Relaxed structures: Fm-3m Au(110) on R-3m RbYS2(10-14)

3 cells of Au(110) on 1 of RbYS2(10-14), with [001] along [1-210]; the film is strained by +2.5% and −1.6% in the plane and −0.4% along its normal. The learned potential PET-MAD placed the film on the substrate, for up to three pairs of terminations. DFT then relaxed up to 6 Å on each side of the interface, with the rest of the substrate held and the rest of the film rigid, and the same atoms of each slab alone.

The interface (Au24Rb7S14Y7), relaxed in r2SCAN+rVV10:
52
Lattice="4.0475 0 0 0 8.9362 0 0 0 44.8" pbc="T T F"
S 2.026 0.532 7.149
Rb 0.006 6.787 7.108
Y 4.047 2.256 7.584
S 2.025 4.167 7.573
S 0.001 2.355 10.223
Y 2.023 4.265 10.332
Rb 2.026 8.656 10.324
S 0 6.103 10.545
S 2.024 4.202 13.113
Rb 0 1.603 13.337
Y 0 6.071 13.337
S 2.024 7.941 13.56
S 0 6.035 16.101
Rb 2.024 3.437 16.324
Y 2.024 7.905 16.324
S 0 0.838 16.548
S 2.024 7.868 19.088
Y 0 0.802 19.312
Rb 0 5.27 19.312
S 2.024 2.671 19.535
S 0.001 0.751 22.07
Rb 2.027 7.082 22.239
Y 2.024 2.621 22.295
S 0 4.465 22.554
S 2.023 2.587 25.061
Rb 4.046 0.002 25.335
Y 4.046 4.459 25.334
S 2.023 6.279 25.262
Au 2.023 2.771 27.57
Au 2.022 5.893 27.653
Au 2.022 8.804 27.956
Au 4.046 4.312 28.86
Au 4.046 1.4 29.033
Au 4.046 7.286 29.089
Au 2.022 2.864 30.434
Au 2.022 5.769 30.453
Au 2.022 8.798 30.68
Au 4.045 4.319 31.941
Au 4.045 1.407 31.972
Au 4.045 7.245 31.986
Au 2.021 2.833 33.428
Au 2.021 5.811 33.428
Au 2.021 8.79 33.428
Au 4.043 1.343 34.838
Au 4.043 4.322 34.838
Au 4.043 7.301 34.838
Au 2.02 2.829 36.411
Au 2.02 5.808 36.411
Au 2.02 8.787 36.411
Au 4.047 1.339 37.667
Au 4.047 4.318 37.667
Au 4.047 7.297 37.667

The strained slab of Fm-3m Au(110) alone (Au24), relaxed in r2SCAN+rVV10:
24
Lattice="4.0475 0 0 0 8.9362 0 0 0 23.04" pbc="T T F"
Au 2.022 2.84 6.56
Au 2.022 5.828 6.559
Au 2.022 8.798 6.558
Au 4.045 1.352 7.81
Au 4.045 4.333 7.804
Au 4.046 7.312 7.815
Au 2.02 2.843 9.362
Au 2.02 5.817 9.363
Au 2.02 8.8 9.362
Au 4.044 1.351 10.767
Au 4.044 4.33 10.766
Au 4.044 7.309 10.767
Au 2.019 2.84 12.26
Au 2.019 5.818 12.26
Au 2.019 8.797 12.26
Au 4.041 1.35 13.669
Au 4.041 4.329 13.669
Au 4.041 7.308 13.669
Au 2.019 2.836 15.243
Au 2.019 5.815 15.243
Au 2.019 8.793 15.243
Au 4.045 1.346 16.499
Au 4.045 4.325 16.499
Au 4.045 7.303 16.499
